Relaxed point defects in Mg2PN3 (Cmc21)

Each is one defect in a periodic cell, named by the atoms that it adds and removes. Nearby atoms may have rearranged, and its site needn't be the most stable one. Unless it was free, the lattice is the bulk crystal's, which may come from another functional.

One N vacancy (Mg24N35P12, charge +3), relaxed in r2SCAN:
71
Lattice="9.7234 0 0 4.8617 8.4794 0 4.8617 2.8265 9.4153" pbc="T T T"
N 4.947 0.59 1.611
N 9.811 3.419 1.602
N 4.8 6.246 1.609
N 8.382 1.072 1.875
N 6.233 3.946 1.944
N 8.384 6.78 1.93
N 3.498 3.939 1.962
N 11.091 6.727 1.966
Mg 3.516 1.95 2.125
Mg 8.119 4.778 2.14
Mg 6.468 7.288 2.117
Mg 6.421 1.903 2.184
Mg 11.358 4.732 2.224
Mg 12.965 7.487 2.207
P 4.861 4.728 2.302
P 9.753 7.546 2.301
P 9.337 2.152 2.41
N 9.709 2.171 3.96
N 4.88 5.032 3.963
N 9.739 7.837 3.958
N 3.467 1.673 4.201
N 6.206 7.406 4.201
N 6.216 1.713 4.3
N 8.377 4.522 4.27
N 11.107 4.521 4.332
N 13.212 7.367 4.308
Mg 13.013 3.742 4.537
Mg 8.128 6.607 4.533
Mg 6.458 3.764 4.553
Mg 11.313 6.586 4.567
P 14.583 6.578 4.616
P 9.708 9.37 4.614
P 9.739 3.791 4.691
Mg 12.944 9.356 4.67
Mg 16.194 9.382 4.666
N 9.707 3.446 6.325
N 14.626 6.286 6.288
N 9.676 9.115 6.285
N 6.246 3.929 6.707
N 13.235 3.933 6.658
N 8.354 6.763 6.663
N 11.083 6.785 6.675
N 13.202 9.58 6.728
N 15.931 9.588 6.688
Mg 8.163 4.745 6.895
Mg 11.318 4.729 6.885
Mg 13.004 7.513 6.917
Mg 16.187 7.539 6.947
Mg 11.277 10.325 6.859
Mg 17.843 10.363 6.942
P 14.586 4.753 6.972
P 9.713 7.582 6.991
P 14.572 10.392 7.028
N 14.589 5.043 8.655
N 9.727 7.9 8.652
N 14.588 10.699 8.675
Mg 6.479 3.755 8.869
N 11.069 4.563 9.003
N 15.956 7.366 9.036
N 18.062 10.215 9.035
Mg 12.977 3.774 9.139
N 13.226 7.363 9.075
N 11.067 10.247 9.145
N 8.333 4.537 9.151
Mg 11.291 6.608 9.226
Mg 13.004 9.438 9.219
Mg 8.149 6.619 9.256
P 14.599 6.575 9.302
Mg 16.162 9.422 9.274
P 9.745 3.726 9.378
P 9.683 9.405 9.375

One N vacancy (Mg24N35P12, charge -3), loosely relaxed in r2SCAN:
71
Lattice="9.7234 0 0 4.8617 8.4794 0 4.8617 2.8265 9.4153" pbc="T T T"
Mg 1.512 0.977 0.031
N 9.793 3.5 1.486
N 4.828 0.622 1.613
N 4.845 6.281 1.614
N 8.308 1.112 1.683
N 6.216 3.943 1.932
N 11.069 6.754 1.941
N 3.478 3.946 1.955
N 8.346 6.732 1.959
N 11.058 1.114 2.116
Mg 6.47 1.861 2.129
Mg 3.23 1.895 2.238
Mg 8.207 4.623 2.184
Mg 12.978 7.609 2.158
P 4.851 4.735 2.286
Mg 6.446 7.546 2.274
P 9.707 7.555 2.278
Mg 11.26 4.678 2.362
P 9.567 1.913 2.478
N 4.888 5.009 3.948
N 9.702 7.859 3.954
N 6.24 1.672 4.277
N 8.45 4.379 4.292
N 13.247 7.352 4.282
N 3.497 1.736 4.351
N 6.278 7.308 4.375
Mg 6.52 3.72 4.491
N 11.188 4.709 4.503
Mg 8.202 6.465 4.523
Mg 15.953 9.557 4.476
P 9.934 3.526 4.601
Mg 13.004 3.787 4.59
P 14.596 6.546 4.64
Mg 11.344 6.69 4.573
P 9.721 9.398 4.639
Mg 13.121 9.476 4.598
N 14.55 6.252 6.293
N 9.719 9.11 6.315
N 9.742 3.511 6.449
N 6.221 3.938 6.574
N 8.414 6.736 6.64
N 13.229 3.912 6.718
N 11.13 6.847 6.69
N 15.944 9.58 6.732
Mg 11.291 4.77 6.782
Mg 16.204 7.542 6.763
N 13.17 9.612 6.781
Mg 17.824 10.341 6.844
Mg 8.142 4.675 6.893
Mg 13.032 7.576 6.897
Mg 11.295 10.398 6.933
P 14.604 4.727 6.986
P 9.739 7.58 7.005
P 14.579 10.43 6.981
N 14.634 5.038 8.618
N 9.716 7.866 8.676
N 14.578 10.689 8.703
N 15.965 7.378 8.849
N 11.019 4.589 8.987
N 13.227 7.368 8.953
N 11.05 10.233 9.044
N 18.064 10.171 8.979
Mg 12.96 3.787 9.095
N 8.291 4.534 9.057
Mg 8.095 6.594 9.25
Mg 11.329 6.602 9.221
Mg 12.98 9.426 9.207
Mg 16.154 9.393 9.185
P 9.685 3.747 9.34
P 14.623 6.594 9.293
P 9.698 9.409 9.361

One N vacancy (Mg24N35P12, charge +1), loosely relaxed in r2SCAN:
71
Lattice="9.7234 0 0 4.8617 8.4794 0 4.8617 2.8265 9.4153" pbc="T T T"
N 4.889 0.615 1.615
N 9.744 3.436 1.604
N 4.83 6.264 1.609
N 6.217 3.938 1.945
N 11.073 6.755 1.947
N 8.377 1.086 1.967
N 3.486 3.943 1.963
N 8.35 6.775 1.961
Mg 3.35 1.917 2.137
Mg 6.433 7.461 2.149
Mg 6.464 1.896 2.207
Mg 8.135 4.7 2.187
Mg 11.308 4.725 2.197
Mg 12.97 7.521 2.195
P 9.756 1.887 2.28
P 4.858 4.733 2.296
P 9.726 7.561 2.298
N 9.781 2.184 3.957
N 4.878 5.035 3.959
N 9.729 7.852 3.96
N 3.467 1.687 4.239
N 6.208 1.72 4.328
N 8.365 4.52 4.311
N 11.091 4.55 4.318
N 6.207 7.402 4.252
N 13.21 7.36 4.313
Mg 12.993 3.757 4.516
Mg 8.124 6.593 4.525
Mg 13.004 9.416 4.532
P 9.741 3.734 4.642
Mg 6.452 3.766 4.559
Mg 11.306 6.595 4.556
P 14.58 6.576 4.63
P 9.703 9.385 4.631
Mg 16.176 9.411 4.664
N 9.733 3.437 6.313
N 14.609 6.279 6.298
N 9.679 9.111 6.303
N 13.229 3.938 6.632
N 6.235 3.934 6.717
N 8.354 6.763 6.661
N 11.081 6.783 6.67
N 13.221 9.588 6.663
N 15.946 9.586 6.72
Mg 11.302 10.33 6.846
Mg 8.167 4.726 6.871
Mg 11.318 4.721 6.877
Mg 13.003 7.539 6.893
Mg 16.177 7.532 6.939
Mg 17.851 10.382 6.942
P 14.573 4.751 6.987
P 9.711 7.575 6.996
P 14.575 10.395 7.017
N 14.564 5.041 8.66
N 9.724 7.883 8.66
N 14.559 10.697 8.677
Mg 6.453 3.768 8.96
N 11.073 4.547 9.002
N 13.225 7.373 9.031
N 15.953 7.365 9.023
N 18.071 10.208 9.03
N 8.337 4.548 9.095
N 11.073 10.226 9.077
Mg 11.307 6.6 9.238
Mg 16.157 9.422 9.242
Mg 12.985 3.774 9.265
Mg 8.137 6.614 9.255
Mg 12.99 9.42 9.258
P 9.727 3.738 9.371
P 14.589 6.573 9.354
P 9.7 9.402 9.366

One N vacancy (Mg24N35P12, charge -1), loosely relaxed in r2SCAN:
71
Lattice="9.7234 0 0 4.8617 8.4794 0 4.8617 2.8265 9.4153" pbc="T T T"
N 4.848 0.592 1.604
N 9.714 3.365 1.636
N 4.859 6.27 1.59
N 8.282 1.005 1.773
N 1.398 1.029 1.852
N 3.493 3.94 1.967
N 6.227 3.942 1.965
N 8.36 6.718 1.992
N 11.07 6.721 1.979
Mg 3.258 1.868 2.143
Mg 6.448 1.865 2.122
Mg 6.46 7.511 2.201
Mg 12.973 7.505 2.175
P 9.676 1.701 2.304
Mg 8.175 4.645 2.276
P 4.86 4.74 2.292
Mg 11.271 4.654 2.281
P 9.717 7.544 2.303
N 4.872 5.061 3.956
N 9.724 7.875 3.958
N 3.493 1.732 4.291
N 6.231 1.726 4.282
N 6.228 7.412 4.321
N 13.239 7.418 4.299
N 8.373 4.528 4.394
N 11.122 4.602 4.412
Mg 13.08 9.527 4.443
Mg 16.076 9.54 4.449
Mg 6.459 3.776 4.544
Mg 8.14 6.602 4.546
Mg 13.004 3.787 4.552
Mg 11.326 6.642 4.551
P 14.591 6.6 4.642
P 9.723 9.413 4.628
P 9.775 3.682 4.789
N 14.579 6.29 6.307
N 9.72 9.125 6.299
N 9.737 3.568 6.515
N 15.926 9.644 6.609
N 13.242 9.661 6.591
N 6.219 3.949 6.664
N 13.225 3.942 6.678
N 8.359 6.8 6.659
N 11.105 6.825 6.663
Mg 8.123 4.755 6.89
Mg 11.331 4.78 6.885
Mg 13.015 7.602 6.881
Mg 16.169 7.586 6.87
Mg 11.325 10.372 6.861
Mg 17.841 10.363 6.855
P 14.584 4.754 7.003
P 9.726 7.591 6.994
P 14.587 10.458 7.016
N 14.588 5.029 8.657
N 9.726 7.844 8.666
N 14.585 10.656 8.7
N 8.353 4.545 9.034
N 11.071 4.559 9.032
N 13.237 7.361 9.012
N 15.941 7.352 9.013
N 18.075 10.149 8.965
N 11.091 10.16 8.975
Mg 6.45 3.743 9.203
Mg 12.975 3.736 9.153
Mg 8.123 6.595 9.258
Mg 11.327 6.602 9.257
P 9.722 9.38 9.331
Mg 12.997 9.394 9.302
Mg 16.167 9.387 9.286
P 9.716 3.738 9.35
P 14.587 6.538 9.391

One N vacancy (Mg24N35P12, charge +2, atomic moments summing to 0.5 μB), loosely relaxed in r2SCAN:
71
Lattice="9.7234 0 0 4.8617 8.4794 0 4.8617 2.8265 9.4153" pbc="T T T"
N 4.928 0.602 1.613
N 9.769 3.442 1.602
N 4.81 6.255 1.609
N 8.363 1.076 1.914
N 6.222 3.943 1.946
N 8.371 6.777 1.941
N 3.49 3.941 1.963
N 11.083 6.738 1.962
Mg 3.452 1.938 2.13
Mg 6.453 7.357 2.131
Mg 6.449 1.903 2.202
Mg 8.129 4.732 2.162
Mg 11.331 4.727 2.216
Mg 12.966 7.506 2.203
P 9.586 1.991 2.333
P 4.856 4.731 2.299
P 9.741 7.553 2.301
N 9.735 2.181 3.967
N 4.876 5.035 3.961
N 9.733 7.847 3.959
N 3.467 1.681 4.219
N 6.207 7.404 4.226
N 6.211 1.718 4.317
N 8.371 4.526 4.288
N 11.099 4.532 4.33
N 13.212 7.368 4.312
Mg 13.003 3.75 4.528
Mg 8.126 6.6 4.53
Mg 6.457 3.769 4.553
Mg 11.309 6.591 4.557
P 14.58 6.578 4.624
P 9.705 9.378 4.624
Mg 12.974 9.39 4.609
P 9.735 3.76 4.665
Mg 16.181 9.4 4.663
N 9.712 3.44 6.319
N 14.618 6.284 6.293
N 9.677 9.113 6.294
N 13.233 3.936 6.648
N 6.241 3.934 6.708
N 8.354 6.762 6.662
N 11.082 6.786 6.669
N 13.208 9.583 6.705
N 15.937 9.589 6.699
Mg 8.164 4.736 6.888
Mg 11.315 4.725 6.872
Mg 13.003 7.524 6.905
Mg 16.182 7.54 6.942
Mg 11.287 10.33 6.854
Mg 17.844 10.372 6.94
P 14.581 4.753 6.98
P 9.712 7.578 6.993
P 14.573 10.393 7.024
N 14.579 5.042 8.659
N 9.727 7.892 8.656
N 14.578 10.698 8.678
Mg 6.465 3.76 8.908
N 11.067 4.559 8.994
N 15.955 7.368 9.025
N 18.063 10.209 9.028
N 8.333 4.54 9.132
N 13.225 7.366 9.056
N 11.068 10.236 9.115
Mg 12.977 3.774 9.196
Mg 11.299 6.604 9.233
Mg 12.998 9.427 9.231
Mg 8.143 6.62 9.256
P 14.598 6.575 9.331
Mg 16.16 9.419 9.266
P 9.739 3.732 9.375
P 9.687 9.403 9.371

One N vacancy (Mg24N35P12, charge -2, atomic moments summing to 0.4 μB), loosely relaxed in r2SCAN:
71
Lattice="9.7234 0 0 4.8617 8.4794 0 4.8617 2.8265 9.4153" pbc="T T T"
N 9.763 3.453 1.546
N 4.83 0.616 1.611
N 8.288 1.049 1.649
N 4.85 6.275 1.603
N 11.063 6.746 1.948
N 3.484 3.942 1.958
N 6.221 3.938 1.95
N 8.344 6.736 1.975
N 11.052 1.098 2.082
Mg 6.467 1.855 2.122
Mg 12.973 7.565 2.145
Mg 3.234 1.889 2.22
Mg 8.193 4.64 2.206
P 4.854 4.736 2.289
Mg 11.275 4.686 2.326
Mg 6.439 7.533 2.265
P 9.707 7.555 2.289
P 9.542 1.838 2.39
N 4.882 5.026 3.95
N 9.712 7.865 3.955
N 3.501 1.734 4.341
N 6.249 1.683 4.272
N 8.445 4.425 4.315
N 13.251 7.375 4.272
N 6.272 7.329 4.372
Mg 15.994 9.543 4.446
Mg 6.506 3.739 4.495
N 11.182 4.7 4.475
Mg 8.189 6.511 4.536
Mg 13.11 9.482 4.549
Mg 13.016 3.788 4.585
P 14.595 6.563 4.641
Mg 11.349 6.695 4.569
P 9.73 9.401 4.637
P 9.903 3.625 4.688
N 14.546 6.266 6.299
N 9.729 9.113 6.31
N 9.743 3.513 6.453
N 6.219 3.948 6.586
N 13.226 3.916 6.718
N 8.408 6.75 6.652
N 11.135 6.844 6.683
N 13.197 9.638 6.71
N 15.93 9.597 6.684
Mg 11.307 4.781 6.814
Mg 16.195 7.548 6.791
Mg 17.829 10.334 6.833
Mg 8.131 4.695 6.902
Mg 13.034 7.591 6.908
Mg 11.303 10.399 6.918
P 14.598 4.738 6.991
P 9.745 7.582 7.004
P 14.586 10.432 7.017
N 14.622 5.035 8.633
N 9.732 7.856 8.674
N 14.579 10.68 8.707
N 15.959 7.369 8.907
N 11.021 4.582 8.989
N 13.234 7.373 8.987
N 18.062 10.145 8.96
N 11.058 10.219 9.027
Mg 12.955 3.755 9.066
N 8.298 4.529 9.053
Mg 8.11 6.594 9.249
Mg 11.332 6.601 9.238
Mg 16.157 9.386 9.222
P 14.614 6.574 9.33
P 9.704 9.396 9.348
Mg 12.977 9.422 9.254
P 9.688 3.748 9.35
Mg 6.386 3.784 9.402

One N vacancy (Mg24N35P12, charge -4, atomic moments summing to 0.4 μB), loosely relaxed in r2SCAN:
71
Lattice="9.7234 0 0 4.8617 8.4794 0 4.8617 2.8265 9.4153" pbc="T T T"
N 9.733 3.832 1.423
N 4.862 0.632 1.612
N 4.852 6.265 1.601
N 8.304 0.976 1.789
N 1.4 1.046 1.925
N 3.493 3.934 1.936
N 6.242 3.942 1.941
N 11.083 6.749 1.981
N 8.354 6.756 1.963
Mg 3.219 1.868 2.192
Mg 6.532 1.86 2.169
Mg 6.451 7.546 2.222
Mg 12.984 7.532 2.24
Mg 8.213 4.649 2.332
Mg 11.251 4.641 2.343
P 4.864 4.718 2.278
P 9.717 7.563 2.282
P 9.639 1.6 2.693
N 4.871 4.995 3.945
N 9.716 7.87 3.954
N 3.493 1.714 4.334
N 6.226 1.703 4.306
N 6.241 7.317 4.349
N 8.391 4.59 4.432
N 11.101 4.577 4.448
N 13.203 7.313 4.359
Mg 6.523 3.739 4.545
Mg 8.159 6.594 4.539
Mg 11.281 6.59 4.531
Mg 16.029 9.507 4.508
Mg 12.965 3.754 4.572
P 14.586 6.526 4.649
P 9.723 9.4 4.644
Mg 13.114 9.51 4.577
P 9.734 3.484 4.669
N 14.584 6.241 6.287
N 9.73 9.118 6.317
N 9.723 3.522 6.516
N 8.369 6.806 6.642
N 11.078 6.804 6.629
N 6.22 3.933 6.651
N 13.234 3.924 6.689
N 13.21 9.63 6.708
N 15.932 9.625 6.669
Mg 8.143 4.735 6.817
Mg 11.303 4.739 6.801
Mg 12.996 7.565 6.771
Mg 16.171 7.574 6.767
Mg 11.32 10.386 6.906
Mg 17.832 10.359 6.861
P 14.594 4.743 7.024
P 9.728 7.58 6.993
P 14.581 10.448 7.033
N 14.601 5.086 8.643
N 9.743 7.844 8.668
N 14.596 10.671 8.728
N 13.199 7.407 8.77
N 15.985 7.412 8.769
N 8.351 4.554 9.017
N 11.078 4.57 9.002
N 11.072 10.196 9.001
N 18.083 10.155 8.952
Mg 13.015 3.785 9.208
Mg 8.082 6.602 9.219
Mg 11.38 6.6 9.229
Mg 12.989 9.391 9.231
Mg 6.409 3.815 9.321
P 9.722 3.76 9.344
P 14.594 6.719 9.288
P 9.717 9.391 9.338
Mg 16.177 9.384 9.251

One P vacancy (Mg24N36P11, charge -5), loosely relaxed in r2SCAN:
71
Lattice="9.7234 0 0 4.8617 8.4794 0 4.8617 2.8265 9.4153" pbc="T T T"
Mg 1.541 0.986 0.118
Mg 8.178 0.987 0.111
N 9.721 3.683 1.48
N 4.861 0.579 1.586
N 4.86 6.246 1.589
N 1.703 0.879 2.048
N 8.014 0.877 2.039
N 3.494 3.941 1.955
N 6.226 3.943 1.957
N 8.385 6.663 1.971
N 11.061 6.663 1.977
Mg 3.323 1.859 2.173
Mg 6.399 1.86 2.173
Mg 6.501 7.465 2.169
Mg 12.947 7.466 2.166
Mg 8.214 4.598 2.285
Mg 11.231 4.594 2.289
P 4.86 4.73 2.285
P 9.722 7.519 2.269
N 9.725 7.885 3.944
N 4.864 5.01 3.95
Mg 13.085 9.484 4.027
Mg 16.092 9.482 4.039
N 9.728 2.222 4.295
N 13.224 7.324 4.348
N 3.519 1.759 4.357
N 6.215 1.754 4.364
N 8.365 4.572 4.406
N 11.086 4.574 4.412
N 6.232 7.321 4.354
Mg 8.151 6.6 4.515
Mg 11.3 6.604 4.509
Mg 6.476 3.77 4.563
Mg 12.973 3.771 4.566
P 14.588 6.537 4.666
P 9.726 9.429 4.656
P 9.725 3.687 4.754
N 14.582 6.252 6.312
N 9.717 9.11 6.326
N 9.721 3.563 6.476
N 6.214 3.949 6.632
N 13.229 3.946 6.635
N 8.365 6.79 6.623
N 11.081 6.798 6.619
N 15.954 9.64 6.748
Mg 13.005 7.609 6.761
Mg 16.166 7.608 6.762
N 13.213 9.64 6.755
Mg 8.105 4.742 6.922
Mg 11.34 4.747 6.915
Mg 11.338 10.391 6.862
Mg 17.83 10.39 6.867
P 14.583 4.735 7.037
P 9.722 7.572 6.983
P 14.584 10.439 7.006
N 14.589 5.03 8.668
N 9.727 7.834 8.658
N 14.593 10.71 8.709
N 13.207 7.38 8.81
N 15.968 7.379 8.813
N 8.369 4.587 9.02
N 11.078 4.594 9.016
N 11.078 10.176 8.983
N 18.093 10.172 8.983
Mg 8.079 6.609 9.247
Mg 11.371 6.612 9.247
Mg 13.006 9.401 9.18
Mg 16.166 9.397 9.189
P 14.587 6.654 9.348
P 9.725 9.39 9.331
P 9.726 3.764 9.352

One P vacancy (Mg24N36P11, charge -4, atomic moments summing to 0.7 μB), loosely relaxed in r2SCAN:
71
Lattice="9.7234 0 0 4.8617 8.4794 0 4.8617 2.8265 9.4153" pbc="T T T"
Mg 1.542 0.974 0.054
Mg 8.182 0.976 0.053
N 9.723 3.665 1.49
N 4.862 0.598 1.605
N 4.86 6.241 1.588
N 1.639 0.877 2.041
N 8.081 0.877 2.039
N 3.491 3.943 1.95
N 6.231 3.946 1.951
N 8.378 6.695 1.963
N 11.067 6.695 1.968
Mg 3.299 1.886 2.17
Mg 6.424 1.889 2.171
Mg 6.478 7.43 2.182
Mg 12.97 7.43 2.181
Mg 8.215 4.617 2.276
Mg 11.231 4.615 2.279
P 4.86 4.724 2.284
P 9.722 7.532 2.277
N 4.865 5.005 3.949
N 9.726 7.878 3.95
Mg 13.076 9.47 4.122
Mg 16.095 9.47 4.125
N 3.512 1.745 4.328
N 6.218 1.743 4.334
N 9.724 2.225 4.256
N 6.23 7.322 4.343
N 13.222 7.323 4.34
N 8.366 4.574 4.397
N 11.085 4.573 4.402
Mg 8.151 6.595 4.533
Mg 11.298 6.596 4.53
Mg 6.48 3.77 4.565
Mg 12.969 3.768 4.565
P 9.725 9.423 4.645
P 9.724 3.688 4.738
P 14.587 6.533 4.662
N 14.583 6.252 6.307
N 9.717 9.113 6.315
N 9.722 3.559 6.465
N 6.216 3.945 6.639
N 13.23 3.942 6.639
N 8.364 6.79 6.634
N 11.082 6.797 6.631
N 13.214 9.638 6.733
N 15.952 9.638 6.726
Mg 13.008 7.601 6.777
Mg 16.163 7.601 6.777
Mg 8.108 4.74 6.921
Mg 11.339 4.743 6.915
Mg 11.336 10.389 6.865
Mg 17.831 10.388 6.871
P 14.584 4.734 7.033
P 9.721 7.575 6.984
P 14.584 10.441 6.998
N 14.589 5.033 8.669
N 9.727 7.845 8.656
N 14.592 10.711 8.705
N 13.21 7.384 8.824
N 15.966 7.384 8.826
N 8.363 4.58 9.039
N 11.087 4.585 9.037
N 11.079 10.183 8.991
N 18.092 10.182 8.992
Mg 8.082 6.617 9.238
Mg 11.368 6.619 9.238
Mg 13.007 9.402 9.178
Mg 16.164 9.399 9.186
P 9.725 9.393 9.331
P 9.727 3.76 9.359
P 14.587 6.654 9.355

One interstitial N atom (Mg24N37P12, charge +1), loosely relaxed in r2SCAN:
73
Lattice="9.7234 0 0 4.8617 8.4794 0 4.8617 2.8265 9.4153" pbc="T T T"
N 4.798 0.61 1.565
N 8.644 1.276 1.645
N 9.822 3.555 1.569
N 4.889 6.275 1.588
N 1.463 1.158 1.886
N 6.251 3.942 1.91
N 3.518 3.964 1.944
N 10.984 6.7 1.872
N 8.301 6.793 1.978
Mg 8.152 4.748 2.147
Mg 12.88 7.279 2.118
Mg 3.312 1.917 2.192
Mg 6.236 1.928 2.178
Mg 11.353 4.759 2.231
Mg 6.432 7.573 2.178
P 10.002 2.112 2.277
P 4.899 4.744 2.275
P 9.689 7.564 2.271
N 7.898 0.775 2.53
N 9.795 2.249 3.894
N 4.911 5.033 3.94
N 9.755 7.887 3.934
N 3.473 1.718 4.306
N 6.177 1.79 4.333
N 8.387 4.562 4.266
N 11.124 4.563 4.336
N 13.191 7.299 4.268
N 6.203 7.408 4.294
Mg 6.487 3.797 4.545
Mg 8.132 6.622 4.481
P 9.744 3.784 4.636
Mg 13.036 3.778 4.565
Mg 11.287 6.607 4.587
P 14.584 6.567 4.62
P 9.71 9.415 4.642
Mg 12.964 9.395 4.551
Mg 16.176 9.427 4.584
N 9.72 3.456 6.283
N 14.584 6.286 6.283
N 9.732 9.109 6.301
N 8.376 6.791 6.605
N 13.224 9.598 6.614
N 13.249 3.939 6.702
N 6.261 3.974 6.653
N 11.103 6.778 6.682
N 15.951 9.617 6.664
Mg 16.191 7.551 6.836
Mg 11.311 4.724 6.865
Mg 8.163 4.759 6.868
Mg 13.011 7.559 6.9
Mg 11.313 10.39 6.859
Mg 17.87 10.35 6.88
P 14.623 4.769 6.985
P 9.728 7.578 6.987
P 14.574 10.405 6.978
N 14.627 5.086 8.638
N 9.727 7.881 8.65
N 14.546 10.705 8.635
N 15.99 7.395 8.924
Mg 13.019 3.772 9.011
N 11.109 4.527 9.023
N 8.386 4.592 8.965
N 13.248 7.402 9.016
N 11.078 10.227 8.99
N 18.066 10.196 9.043
Mg 6.494 3.794 9.161
Mg 8.147 6.623 9.232
Mg 11.324 6.598 9.201
Mg 16.134 9.428 9.173
P 9.714 3.755 9.319
P 14.637 6.629 9.284
P 9.729 9.411 9.336
Mg 12.977 9.447 9.264

One interstitial N atom (Mg24N37P12, charge +3), loosely relaxed in r2SCAN:
73
Lattice="9.7234 0 0 4.8617 8.4794 0 4.8617 2.8265 9.4153" pbc="T T T"
Mg 11.305 6.612 0.015
N 4.876 0.613 1.591
N 9.833 3.403 1.626
N 4.753 6.267 1.571
N 3.402 4.008 1.904
N 8.373 6.736 1.881
N 1.476 1.042 2.023
N 8.446 1.127 2.047
Mg 3.371 2.025 2.033
N 6.148 3.94 1.954
Mg 6.411 7.349 1.967
Mg 8.111 4.659 2.09
N 11.089 6.805 2.085
Mg 6.478 1.89 2.171
P 9.842 1.857 2.235
P 4.78 4.743 2.28
Mg 11.278 4.751 2.284
P 9.679 7.576 2.293
Mg 13.012 7.554 2.274
N 4.766 5.017 3.944
N 9.513 7.909 3.948
Mg 7.211 8.885 3.869
N 3.642 1.883 4.227
N 9.867 2.212 4.196
N 8.29 4.44 4.192
N 6.274 7.193 4.236
N 6.298 1.643 4.286
N 11.019 4.609 4.401
N 13.245 7.39 4.352
Mg 6.363 3.73 4.494
Mg 11.281 6.69 4.517
Mg 12.979 9.373 4.548
Mg 12.943 3.828 4.583
Mg 8.132 6.427 4.558
P 14.584 6.529 4.63
P 9.757 9.444 4.629
P 9.648 3.901 4.746
N 15.613 9.938 4.89
N 15.684 9.863 6.202
N 14.584 6.271 6.307
N 9.656 9.134 6.284
N 9.567 3.623 6.39
N 6.18 3.916 6.636
N 8.324 6.777 6.637
N 11.055 6.83 6.63
N 13.168 3.99 6.702
N 13.147 9.636 6.702
Mg 16.153 7.512 6.818
Mg 11.286 4.815 6.935
Mg 12.975 7.509 6.888
Mg 11.228 10.373 6.924
Mg 17.897 10.446 6.859
P 9.482 2.125 7.029
P 14.569 4.747 7.002
Mg 7.993 4.799 7.024
P 9.684 7.594 6.977
N 9.671 7.881 8.633
N 14.638 10.706 8.623
N 14.637 5.038 8.676
N 15.884 7.463 8.932
N 18.014 10.208 8.945
N 11.096 4.579 9.047
N 8.352 4.565 9.073
N 13.184 7.318 9.069
N 11.045 10.185 9.061
Mg 12.998 3.791 9.202
Mg 8.07 6.677 9.234
Mg 12.997 9.381 9.208
Mg 6.458 3.74 9.269
Mg 11.244 6.625 9.269
P 14.59 6.575 9.339
P 9.645 9.392 9.329
P 9.743 3.788 9.373

One interstitial N atom (Mg24N37P12, charge -1), loosely relaxed in r2SCAN:
73
Lattice="9.7234 0 0 4.8617 8.4794 0 4.8617 2.8265 9.4153" pbc="T T T"
N 9.75 3.345 1.547
N 4.855 0.607 1.595
N 4.9 6.25 1.603
N 1.438 0.994 1.699
N 8.38 1.005 1.754
N 8.408 6.68 1.943
N 3.528 3.927 1.979
N 6.285 3.921 2.015
N 11.109 6.757 1.963
P 9.79 1.718 2.095
Mg 11.292 4.666 2.147
Mg 6.531 1.844 2.184
Mg 3.256 1.858 2.152
Mg 6.506 7.496 2.157
Mg 13.024 7.499 2.182
P 4.906 4.72 2.319
P 9.729 7.542 2.279
Mg 8.239 4.6 2.457
N 9.858 1.818 3.713
N 9.713 7.866 3.943
N 8.828 2.819 3.99
N 4.898 5.023 3.975
N 3.487 1.694 4.317
N 6.22 1.683 4.293
N 10.996 4.539 4.295
N 13.195 7.318 4.323
N 6.184 7.424 4.275
Mg 12.955 3.769 4.505
Mg 11.271 6.579 4.506
Mg 13.018 9.408 4.531
Mg 6.568 3.729 4.553
P 14.595 6.566 4.638
P 9.73 9.389 4.632
Mg 16.188 9.418 4.641
N 8.282 4.977 4.679
Mg 8.074 6.87 4.68
P 9.549 4.003 4.794
N 14.629 6.266 6.3
N 9.752 9.11 6.308
N 9.722 3.518 6.405
N 13.217 3.948 6.642
N 11.034 6.751 6.614
N 13.267 9.576 6.631
N 6.23 3.888 6.685
N 15.968 9.649 6.708
N 8.289 6.922 6.793
Mg 12.976 7.51 6.84
Mg 11.319 4.733 6.933
Mg 8.098 4.844 6.867
Mg 11.357 10.328 6.862
Mg 17.897 10.361 6.875
P 14.602 4.725 6.976
P 9.726 7.596 7.034
Mg 16.106 7.602 6.993
P 14.581 10.433 7.009
N 14.626 5.024 8.617
N 9.819 7.826 8.699
N 14.568 10.685 8.678
N 13.241 7.317 8.927
N 11.111 4.531 9.025
N 8.402 4.587 8.986
N 11.141 10.137 8.972
N 18.134 10.137 8.97
Mg 6.515 3.717 9.091
N 15.942 7.394 9.063
Mg 13.019 3.722 9.153
Mg 8.152 6.625 9.233
P 9.73 3.751 9.345
P 14.59 6.537 9.34
Mg 11.373 6.571 9.326
Mg 13.029 9.34 9.27
P 9.78 9.364 9.344
Mg 16.193 9.446 9.252
